Relaxed structures from a DFT study of a Si dangling bond (backed by two C and one N) near the interface of nitrided SiO2 on 4H-SiC(11-20)

They can include metastable forms and reference structures, such as a clean host or a free molecule. Learned potentials proposed many of the starting structures, and made any amorphous part.

A reaction's end (C68H5N12O60Si107, charge -1), relaxed in r2SCAN:
252
Lattice="10.6618 0 0 0 10.0772 0 0.2082 1.0451 27.3764" pbc="T T T"
Si 0.837 2.938 0.422
C 2.753 2.125 0.545
Si 2.633 0.193 0.603
Si 7.986 0.396 0.739
Si 9.963 5.409 0.697
Si 6.198 7.832 0.713
C 6.276 9.699 0.727
Si 6.274 2.858 0.782
Si 4.588 5.29 0.787
Si 0.941 7.842 0.81
N 7.857 2.145 0.907
N 6.217 4.615 0.904
N 0.883 4.732 0.877
N 4.63 7.046 0.909
N 10.005 7.164 0.919
N 1.024 9.589 0.908
C 0.043 2.137 2.145
C 8.935 4.675 2.132
C 3.617 9.668 2.142
Si 0.076 0.268 2.184
Si 5.362 0.281 2.215
Si 3.564 2.744 2.171
Si 8.936 2.777 2.164
C 3.584 4.648 2.226
Si 1.82 5.284 2.215
Si 7.171 5.291 2.201
C 7.205 7.182 2.157
Si 3.649 7.767 2.217
Si 8.98 7.817 2.189
C 8.957 9.713 2.164
C 5.35 2.162 2.251
C 1.889 7.165 2.254
Si 2.714 0.227 3.712
Si 8.071 0.264 3.736
C 2.695 2.124 3.723
Si 0.914 2.753 3.696
Si 9.827 5.289 3.725
Si 6.3 7.809 3.734
C 6.287 9.701 3.74
C 8.065 2.163 3.754
Si 6.275 2.777 3.76
C 0.937 4.649 3.764
C 6.287 4.671 3.767
Si 4.495 5.278 3.76
C 4.523 7.181 3.775
C 9.833 7.194 3.761
Si 0.963 7.808 3.765
C 0.936 9.697 3.761
Si 5.394 0.248 5.274
Si 0.062 0.256 5.288
C 0.055 2.146 5.289
C 5.381 2.143 5.294
Si 3.597 2.757 5.264
Si 8.945 2.77 5.286
C 3.606 4.648 5.297
C 8.941 4.661 5.282
Si 1.826 5.277 5.287
Si 7.168 5.292 5.29
C 1.844 7.177 5.304
C 7.179 7.187 5.284
Si 3.621 7.804 5.292
Si 8.954 7.811 5.288
C 3.615 9.693 5.274
C 8.947 9.699 5.286
C 2.718 2.141 6.825
C 8.05 2.146 6.835
Si 0.941 2.764 6.818
Si 6.272 2.769 6.822
C 0.944 4.654 6.835
C 6.276 4.658 6.834
Si 4.498 5.283 6.824
Si 9.833 5.288 6.817
C 4.507 7.18 6.837
C 9.839 7.183 6.831
Si 0.954 7.805 6.826
Si 6.283 7.807 6.814
C 0.949 9.694 6.84
C 6.279 9.696 6.821
Si 2.724 10.325 6.815
Si 8.057 10.329 6.819
C 5.383 2.145 8.362
C 10.716 2.14 8.37
Si 3.606 2.766 8.362
Si 8.94 2.765 8.368
C 3.609 4.655 8.369
C 8.941 4.654 8.365
Si 1.832 5.285 8.361
Si 7.167 5.288 8.36
C 1.843 7.18 8.365
C 7.174 7.182 8.354
Si 3.618 7.806 8.366
Si 8.95 7.805 8.357
C 3.613 9.696 8.367
C 8.947 9.694 8.366
Si 5.39 10.328 8.35
Si 10.724 10.325 8.374
C 2.715 2.141 9.918
C 8.046 2.142 9.917
Si 0.935 2.76 9.905
Si 6.269 2.769 9.891
C 0.942 4.649 9.905
C 6.277 4.658 9.904
Si 4.502 5.287 9.897
Si 9.827 5.281 9.9
C 4.514 7.184 9.91
C 9.843 7.177 9.896
Si 0.96 7.801 9.894
Si 6.291 7.807 9.886
C 0.951 9.69 9.931
C 6.282 9.695 9.886
Si 2.727 10.322 9.909
Si 8.06 10.325 9.9
C 10.708 2.135 11.449
C 5.386 2.154 11.429
C 3.623 4.662 11.44
Si 1.837 5.273 11.43
Si 7.155 5.291 11.438
C 1.854 7.18 11.422
C 7.183 7.188 11.421
Si 3.635 7.805 11.449
Si 8.97 7.805 11.427
C 8.944 9.697 11.448
Si 5.403 10.329 11.414
Si 3.596 2.77 11.455
Si 8.924 2.752 11.464
C 8.928 4.646 11.452
C 3.615 9.702 11.461
Si 10.722 10.314 11.477
C 2.67 2.149 13.042
C 8.024 2.131 13.047
Si 0.894 2.726 13.014
Si 6.255 2.775 12.982
C 0.935 4.63 12.982
C 6.27 4.666 13.022
Si 4.485 5.294 12.998
Si 9.848 5.288 12.96
C 4.558 7.177 13.019
C 9.893 7.175 12.963
Si 1 7.793 12.975
Si 6.324 7.802 12.976
C 6.298 9.697 12.956
Si 2.71 10.341 13.007
Si 8.075 10.303 13.012
C 0.956 9.682 13.083
N 2.018 7.111 14.245
N 10.58 2.008 14.334
N 5.229 2.146 14.263
N 3.496 4.63 14.317
N 7.327 7.143 14.281
Si 1.885 5.375 14.413
Si 8.941 7.822 14.44
N 9.014 9.584 14.355
Si 5.352 10.459 14.373
Si 8.995 2.769 14.541
Si 3.647 2.877 14.467
C 9.002 4.673 14.55
Si 7.245 5.384 14.468
Si 3.595 7.825 14.48
C 3.655 9.691 14.486
Si 10.605 10.331 14.567
H 3.145 10.045 15.392
O 6.35 10.111 15.586
O 0.921 5.161 15.733
H 8.416 2.277 15.811
O 6.469 4.936 15.817
O 9.646 7.115 15.754
Si 9.981 5.503 15.919
O 4.189 7.319 15.907
O 3.146 2.52 15.995
O 0.452 9.89 16.083
O 4.155 4.682 17.126
Si 5.738 5.048 17.235
Si 6.393 10.012 17.167
Si 3.332 3.322 17.409
O 9.538 5.055 17.411
Si 4.632 7.592 17.433
O 5.134 9.116 17.629
O 7.773 9.333 17.594
Si 0.534 9.973 17.717
O 6.405 1.411 17.771
O 5.833 6.562 17.779
O 0.383 1.449 18.107
O 1.891 3.585 18.062
O 6.401 3.994 18.258
O 1.956 9.442 18.281
O 4.213 2.503 18.505
O 3.408 7.331 18.454
O 10.081 9.144 18.569
Si 5.821 2.558 18.719
Si 0.944 2.662 18.999
Si 9.869 5.021 18.993
Si 8.528 9.278 19.015
O 0.426 6.044 19.321
Si 2.739 8.5 19.35
O 10.322 3.534 19.441
O 7.891 8.017 19.794
O 8.609 5.487 19.906
O 8.271 10.589 19.942
O 3.952 9.282 20.068
O 1.836 2.146 20.233
O 6.293 2.308 20.225
O 1.778 7.9 20.506
Si 0.651 6.778 20.756
Si 8.422 6.857 20.778
Si 7.206 1.193 20.97
O 9.89 7.396 21.241
O 6.163 10.113 21.448
Si 4.573 9.763 21.479
Si 2.394 1.846 21.71
O 3.791 1.052 21.799
O 1.025 5.697 21.902
O 7.442 6.622 22.026
O 8.044 1.965 22.118
O 1.23 0.943 22.405
O 2.72 3.216 22.519
O 4.292 8.587 22.548
O 9.652 4.118 22.614
O 6.979 4.219 22.928
Si 8.306 3.283 23.041
Si 0.176 5.112 23.166
Si 6.823 5.795 23.297
O 5.282 6.297 23.548
Si 4.918 7.871 23.858
O 10.204 6.314 24.009
Si 1.092 10.827 24.013
Si 2.426 3.394 24.114
O 6.377 8.501 24.062
O 1.2 4.425 24.187
O 10.195 10.83 24.385
O 1.861 9.513 24.522
O 1.949 1.96 24.645
O 8.566 2.809 24.571
O 7.693 5.98 24.656
O 7.596 10.514 24.839
O 3.663 3.822 25.042
O 8.893 8.255 24.988
Si 9.1 6.656 25.123
O 3.985 8.21 25.142
Si 8.9 1.338 25.153
Si 7.447 8.948 25.16
Si 2.821 9.159 25.784
H 0.533 1.658 26.414
H 0.489 2.414 26.454
Si 4.052 3.995 26.612
O 9.498 6.181 26.605
O 6.941 8.47 26.612
O 3.371 10.476 26.616
O 9.032 1.203 26.747
O 5.621 3.494 26.815
O 4.124 5.628 26.85
O 1.876 8.361 26.821
H 5.95 11.094 27.21

A reaction's end (C68H5N12O60Si107, charge -1), relaxed in HSE06:
252
Lattice="10.6618 0 0 0 10.0772 0 0.2082 1.0451 27.3764" pbc="T T T"
H 9.754 3.53 0.338
Si 2.62 0.161 0.631
C 2.725 2.112 0.618
Si 0.882 2.89 0.629
Si 9.939 5.136 0.647
Si 6.212 7.797 0.728
C 6.3 9.669 0.729
Si 8.01 0.382 0.758
Si 6.254 2.829 0.82
Si 4.602 5.263 0.821
Si 0.906 7.783 0.804
N 0.97 4.642 0.87
N 6.222 4.582 0.938
N 4.642 7.016 0.929
N 10.023 7.046 0.944
N 1.004 9.565 0.883
N 7.818 2.111 0.956
Si 8.936 2.789 2.148
C 3.623 9.639 2.15
Si 0.077 0.215 2.185
Si 5.376 0.248 2.222
C 0.049 2.098 2.156
Si 3.58 2.724 2.225
C 8.919 4.671 2.217
Si 1.843 5.261 2.224
Si 7.174 5.267 2.237
C 1.895 7.138 2.249
C 7.212 7.152 2.17
Si 3.657 7.735 2.225
Si 9.009 7.741 2.175
C 8.969 9.665 2.169
C 5.343 2.127 2.283
C 3.603 4.624 2.263
Si 2.722 0.202 3.722
Si 8.079 0.234 3.735
Si 0.921 2.734 3.724
Si 9.825 5.278 3.748
Si 6.311 7.782 3.739
C 6.294 9.674 3.746
C 2.696 2.1 3.754
C 8.076 2.133 3.756
Si 6.288 2.748 3.777
C 0.94 4.629 3.767
C 6.288 4.643 3.793
Si 4.507 5.256 3.786
C 4.531 7.158 3.786
C 9.844 7.172 3.78
Si 0.967 7.777 3.766
C 0.945 9.668 3.761
Si 0.065 0.227 5.288
Si 5.401 0.225 5.278
C 0.055 2.119 5.288
C 5.387 2.119 5.306
Si 3.606 2.736 5.283
Si 8.944 2.747 5.286
C 3.609 4.626 5.312
C 8.949 4.637 5.303
Si 1.832 5.257 5.291
Si 7.178 5.268 5.303
C 1.853 7.155 5.305
C 7.187 7.163 5.29
Si 3.629 7.782 5.298
Si 8.961 7.789 5.293
C 3.621 9.671 5.279
C 8.951 9.676 5.29
C 2.72 2.12 6.833
C 8.053 2.125 6.837
Si 0.945 2.744 6.817
Si 6.277 2.748 6.827
C 0.948 4.633 6.837
C 6.281 4.638 6.842
Si 4.504 5.264 6.832
Si 9.838 5.267 6.826
C 4.515 7.16 6.84
C 9.846 7.162 6.835
Si 0.959 7.784 6.824
Si 6.29 7.786 6.814
C 0.954 9.673 6.837
C 6.285 9.674 6.822
Si 2.728 10.304 6.816
Si 8.061 10.309 6.817
Si 5.394 10.31 8.347
C 5.384 2.126 8.362
C 10.718 2.122 8.363
Si 3.609 2.748 8.364
Si 8.942 2.747 8.365
C 3.613 4.637 8.371
C 8.945 4.636 8.369
Si 1.838 5.267 8.358
Si 7.173 5.271 8.361
C 1.85 7.162 8.361
C 7.181 7.164 8.353
Si 3.623 7.788 8.364
Si 8.956 7.787 8.354
C 3.617 9.678 8.364
C 8.951 9.677 8.363
Si 0.064 10.307 8.369
C 2.716 2.126 9.915
C 8.047 2.126 9.91
Si 0.937 2.744 9.896
Si 6.271 2.754 9.885
C 0.945 4.634 9.898
C 6.279 4.643 9.9
Si 4.506 5.272 9.893
Si 9.831 5.266 9.896
C 4.52 7.169 9.906
C 9.849 7.161 9.89
Si 0.965 7.785 9.885
Si 6.295 7.792 9.878
C 0.954 9.675 9.924
C 6.285 9.68 9.88
Si 2.729 10.307 9.902
Si 8.062 10.31 9.892
C 5.385 2.14 11.418
C 10.707 2.121 11.435
Si 3.597 2.757 11.449
C 3.625 4.65 11.431
C 8.929 4.633 11.442
Si 1.84 5.26 11.419
Si 7.158 5.279 11.429
C 1.86 7.167 11.409
C 7.188 7.175 11.409
Si 3.64 7.792 11.441
Si 8.974 7.793 11.414
C 8.947 9.684 11.436
Si 5.405 10.316 11.404
Si 8.924 2.738 11.453
C 3.618 9.689 11.451
Si 10.724 10.301 11.467
Si 9.85 5.278 12.942
C 9.9 7.165 12.944
C 6.301 9.687 12.944
C 2.668 2.139 13.032
C 8.022 2.121 13.031
Si 0.893 2.715 12.995
Si 6.253 2.765 12.966
C 0.935 4.619 12.964
C 6.271 4.656 13.008
Si 4.486 5.284 12.984
C 4.564 7.167 13.009
Si 1.006 7.784 12.957
Si 6.329 7.792 12.959
Si 2.712 10.332 12.991
Si 8.078 10.293 12.997
C 0.957 9.673 13.072
N 5.223 2.139 14.242
N 2.024 7.101 14.222
N 10.576 2.001 14.307
N 3.494 4.623 14.297
N 7.336 7.134 14.256
N 9.018 9.573 14.334
Si 1.887 5.369 14.389
Si 7.25 5.379 14.446
Si 8.946 7.812 14.412
Si 5.35 10.456 14.353
Si 8.997 2.764 14.517
Si 3.645 2.872 14.454
C 9.004 4.666 14.529
Si 3.596 7.82 14.464
C 3.655 9.685 14.466
Si 10.601 10.329 14.551
H 3.147 10.04 15.371
O 6.342 10.125 15.574
O 0.922 5.16 15.706
O 9.65 7.111 15.725
H 8.424 2.275 15.79
O 6.47 4.945 15.795
Si 9.985 5.503 15.891
O 4.173 7.337 15.903
O 3.152 2.535 15.989
O 0.434 9.923 16.079
O 4.158 4.695 17.106
Si 5.738 5.064 17.208
Si 6.388 10.038 17.154
Si 3.335 3.34 17.4
O 9.543 5.067 17.383
Si 4.636 7.609 17.422
O 5.142 9.129 17.617
O 7.773 9.385 17.59
O 5.836 6.576 17.749
Si 0.533 9.996 17.71
O 6.39 1.435 17.757
O 0.43 1.465 18.131
O 1.908 3.6 18.078
O 6.402 4.016 18.232
O 1.944 9.424 18.25
O 4.216 2.529 18.499
O 3.434 7.35 18.464
O 10.069 9.197 18.569
Si 5.821 2.587 18.703
Si 0.952 2.693 19.02
Si 9.868 5.043 18.962
Si 8.519 9.325 19.013
O 0.428 6.059 19.292
Si 2.738 8.517 19.336
O 10.312 3.559 19.415
O 7.884 8.053 19.769
O 8.608 5.521 19.866
O 8.25 10.618 19.959
O 3.92 9.343 20.052
O 6.298 2.356 20.207
O 1.795 2.22 20.305
O 1.779 7.908 20.487
Si 0.647 6.792 20.724
Si 8.418 6.887 20.737
Si 7.186 1.24 20.972
O 9.888 7.418 21.193
O 6.118 10.183 21.442
Si 4.534 9.815 21.467
O 3.731 1.082 21.816
Si 2.336 1.876 21.777
O 1.009 5.707 21.868
O 7.428 6.656 21.975
O 8.017 2.012 22.125
O 1.175 0.993 22.483
O 4.26 8.623 22.515
O 2.65 3.194 22.659
O 9.652 4.148 22.658
O 6.974 4.273 22.926
Si 8.289 3.325 23.054
Si 10.819 5.191 23.157
Si 6.816 5.854 23.262
O 5.282 6.367 23.519
Si 4.883 7.928 23.834
O 10.169 6.441 23.905
O 6.304 8.623 24.069
Si 0.979 10.881 24.082
Si 2.297 3.429 24.227
O 1.184 4.584 24.232
O 10.08 10.811 24.407
O 8.525 2.842 24.581
O 7.686 6.074 24.605
O 1.824 9.613 24.568
O 1.622 2.09 24.814
O 8.825 8.372 24.888
Si 9.087 6.786 25.042
O 7.497 10.599 25.022
O 3.567 3.768 25.139
O 3.927 8.238 25.104
Si 8.845 1.387 25.208
Si 7.38 9.006 25.183
Si 2.793 9.184 25.793
O 9.53 6.357 26.496
O 6.929 8.432 26.616
O 3.365 10.49 26.626
H 0.654 3.449 26.689
Si 4.024 3.977 26.682
O 9.14 1.329 26.783
O 1.877 8.351 26.817
O 5.585 3.462 26.863
O 4.125 5.605 26.89
H 5.969 11.066 27.218

A reaction's end (C68H5N12O60Si107, charge -1), relaxed in HSE06:
252
Lattice="10.6618 0 0 0 10.0772 0 0.2082 1.0451 27.3764" pbc="T T T"
Si 0.8 2.842 0.429
Si 2.629 0.185 0.63
C 2.73 2.105 0.606
Si 9.972 5.39 0.692
Si 6.194 7.803 0.736
C 6.295 9.673 0.736
Si 8.009 0.384 0.764
Si 6.253 2.827 0.826
Si 4.581 5.26 0.814
Si 0.938 7.842 0.808
N 6.202 4.583 0.937
N 0.869 4.673 0.875
N 4.628 7.016 0.933
N 10.012 7.145 0.933
N 1.009 9.598 0.888
N 7.827 2.106 0.997
C 8.931 4.655 2.133
Si 0.073 0.249 2.195
Si 5.368 0.256 2.227
C 0.029 2.114 2.18
Si 3.553 2.722 2.209
Si 8.927 2.755 2.207
C 3.573 4.625 2.248
Si 1.803 5.249 2.207
Si 7.165 5.266 2.218
C 1.882 7.142 2.248
C 7.207 7.155 2.172
Si 3.645 7.74 2.229
Si 8.983 7.79 2.203
C 3.618 9.643 2.155
C 8.963 9.683 2.183
C 5.334 2.135 2.29
Si 2.715 0.207 3.723
Si 8.07 0.243 3.748
Si 0.907 2.733 3.714
Si 9.824 5.267 3.728
Si 6.299 7.786 3.743
C 2.685 2.102 3.751
C 8.058 2.143 3.787
Si 6.27 2.754 3.784
C 0.931 4.629 3.768
C 6.282 4.649 3.782
Si 4.49 5.258 3.772
C 4.522 7.16 3.786
C 9.834 7.17 3.771
Si 0.961 7.783 3.766
C 0.938 9.673 3.764
C 6.288 9.678 3.751
Si 0.061 0.235 5.292
Si 5.393 0.229 5.282
C 0.051 2.126 5.302
C 5.375 2.123 5.311
Si 3.593 2.737 5.28
Si 8.943 2.751 5.304
C 3.602 4.628 5.306
C 8.939 4.642 5.287
Si 1.825 5.259 5.287
Si 7.167 5.272 5.298
C 1.845 7.157 5.304
C 7.179 7.167 5.29
Si 3.621 7.785 5.298
Si 8.953 7.79 5.293
C 3.615 9.674 5.281
C 8.947 9.678 5.294
C 2.714 2.123 6.835
C 8.046 2.128 6.846
Si 0.939 2.747 6.823
Si 6.269 2.751 6.83
C 0.943 4.637 6.835
C 6.275 4.641 6.838
Si 4.497 5.266 6.827
Si 9.833 5.271 6.817
C 4.508 7.163 6.839
C 9.841 7.165 6.832
Si 0.954 7.788 6.824
Si 6.283 7.79 6.815
C 0.949 9.676 6.84
C 6.279 9.678 6.824
Si 2.722 10.308 6.818
Si 8.056 10.312 6.822
Si 5.389 10.313 8.349
C 5.379 2.129 8.365
C 10.713 2.125 8.37
Si 3.604 2.751 8.364
Si 8.938 2.75 8.37
C 3.608 4.64 8.368
C 8.941 4.64 8.363
Si 1.833 5.27 8.357
Si 7.168 5.274 8.358
C 1.845 7.165 8.36
C 7.176 7.167 8.352
Si 3.619 7.791 8.364
Si 8.951 7.79 8.354
C 3.613 9.681 8.365
C 8.947 9.679 8.365
Si 10.722 10.31 8.371
C 2.712 2.128 9.916
C 8.043 2.129 9.914
Si 0.934 2.747 9.9
Si 6.268 2.757 9.887
C 0.942 4.637 9.897
C 6.276 4.646 9.898
Si 4.503 5.275 9.89
Si 9.828 5.269 9.892
C 4.517 7.172 9.905
C 9.846 7.164 9.888
Si 0.961 7.789 9.885
Si 6.292 7.795 9.878
C 0.951 9.678 9.925
C 6.282 9.682 9.881
Si 2.726 10.31 9.903
Si 8.059 10.313 9.894
C 5.383 2.143 11.42
C 10.704 2.124 11.438
Si 3.595 2.76 11.448
C 8.927 4.636 11.44
C 3.623 4.653 11.429
Si 1.838 5.263 11.418
Si 7.155 5.281 11.427
C 1.858 7.17 11.409
C 7.186 7.178 11.408
Si 3.637 7.794 11.44
Si 8.972 7.795 11.414
C 8.945 9.687 11.438
Si 5.403 10.319 11.404
Si 8.921 2.741 11.455
C 3.616 9.692 11.451
Si 10.721 10.304 11.469
Si 9.849 5.281 12.941
C 9.899 7.167 12.943
C 6.3 9.69 12.943
C 2.666 2.142 13.03
C 8.02 2.123 13.034
Si 0.891 2.717 12.996
Si 6.252 2.767 12.967
C 0.934 4.621 12.963
C 6.27 4.658 13.006
Si 4.485 5.287 12.982
C 4.563 7.169 13.008
Si 1.005 7.786 12.957
Si 6.328 7.794 12.959
Si 2.71 10.335 12.99
Si 8.077 10.295 12.999
C 0.956 9.675 13.072
N 5.221 2.141 14.242
N 2.024 7.104 14.221
N 10.575 2.003 14.309
N 3.494 4.625 14.294
N 7.335 7.137 14.255
N 9.019 9.576 14.336
Si 1.887 5.371 14.386
Si 7.25 5.382 14.444
Si 8.946 7.814 14.413
Si 5.348 10.457 14.351
Si 8.996 2.765 14.519
Si 3.643 2.874 14.452
C 9.004 4.668 14.529
Si 3.595 7.823 14.463
C 3.653 9.687 14.466
Si 10.603 10.331 14.552
H 3.146 10.043 15.371
O 6.341 10.12 15.568
O 0.925 5.161 15.704
O 9.65 7.111 15.725
H 8.424 2.278 15.792
O 6.468 4.947 15.791
Si 9.989 5.504 15.89
O 4.174 7.339 15.902
O 3.144 2.537 15.983
O 0.447 9.924 16.077
O 4.157 4.693 17.104
Si 6.395 10.031 17.147
Si 5.737 5.062 17.205
Si 3.336 3.336 17.396
O 9.561 5.066 17.386
Si 4.637 7.609 17.421
O 5.148 9.127 17.618
O 7.782 9.372 17.572
O 6.404 1.43 17.747
O 5.835 6.573 17.749
Si 0.547 9.997 17.709
O 0.431 1.463 18.132
O 1.914 3.595 18.084
O 6.404 4.012 18.224
O 1.962 9.439 18.256
O 4.221 2.517 18.483
O 3.433 7.352 18.462
O 10.082 9.187 18.556
Si 5.826 2.58 18.689
Si 0.961 2.685 19.026
Si 9.884 5.038 18.965
Si 8.53 9.315 18.994
O 0.442 6.053 19.307
Si 2.75 8.522 19.34
O 10.323 3.554 19.421
O 7.899 8.045 19.755
O 8.617 5.513 19.857
O 8.257 10.612 19.931
O 3.946 9.32 20.067
O 6.297 2.349 20.194
O 1.804 2.206 20.308
O 1.778 7.925 20.485
Si 0.657 6.8 20.733
Si 8.427 6.879 20.725
Si 7.203 1.24 20.949
O 9.89 7.409 21.202
O 6.143 10.187 21.445
Si 4.56 9.807 21.478
O 3.743 1.068 21.816
Si 2.347 1.861 21.781
O 1.041 5.741 21.892
O 7.426 6.642 21.953
O 8.059 2.028 22.07
O 1.185 0.974 22.485
O 4.308 8.624 22.542
O 9.681 4.185 22.642
O 2.66 3.174 22.666
Si 8.344 3.316 23.026
O 7.022 4.264 22.96
Si 0.195 5.202 23.174
Si 6.849 5.853 23.258
O 5.313 6.351 23.533
Si 4.935 7.918 23.854
O 10.225 6.437 23.971
O 6.38 8.578 24.071
Si 1.023 10.848 24.087
Si 2.311 3.407 24.239
O 1.216 4.574 24.23
O 8.63 2.767 24.514
O 1.911 9.596 24.54
O 10.139 10.714 24.453
O 7.73 6.121 24.582
O 1.638 2.066 24.82
O 8.894 8.342 25.041
O 7.547 10.561 25.012
O 3.595 3.742 25.132
Si 9.136 6.75 25.106
O 3.994 8.238 25.136
Si 8.902 1.339 25.205
Si 7.423 8.975 25.213
Si 2.84 9.184 25.799
H 7.519 4.498 26.022
H 8.12 4.244 26.364
O 9.547 6.227 26.568
O 6.908 8.421 26.631
O 3.386 10.492 26.639
Si 4.019 3.96 26.682
O 9.134 1.322 26.792
O 1.879 8.38 26.815
O 5.574 3.44 26.884
O 4.118 5.594 26.881
H 5.966 11.07 27.223
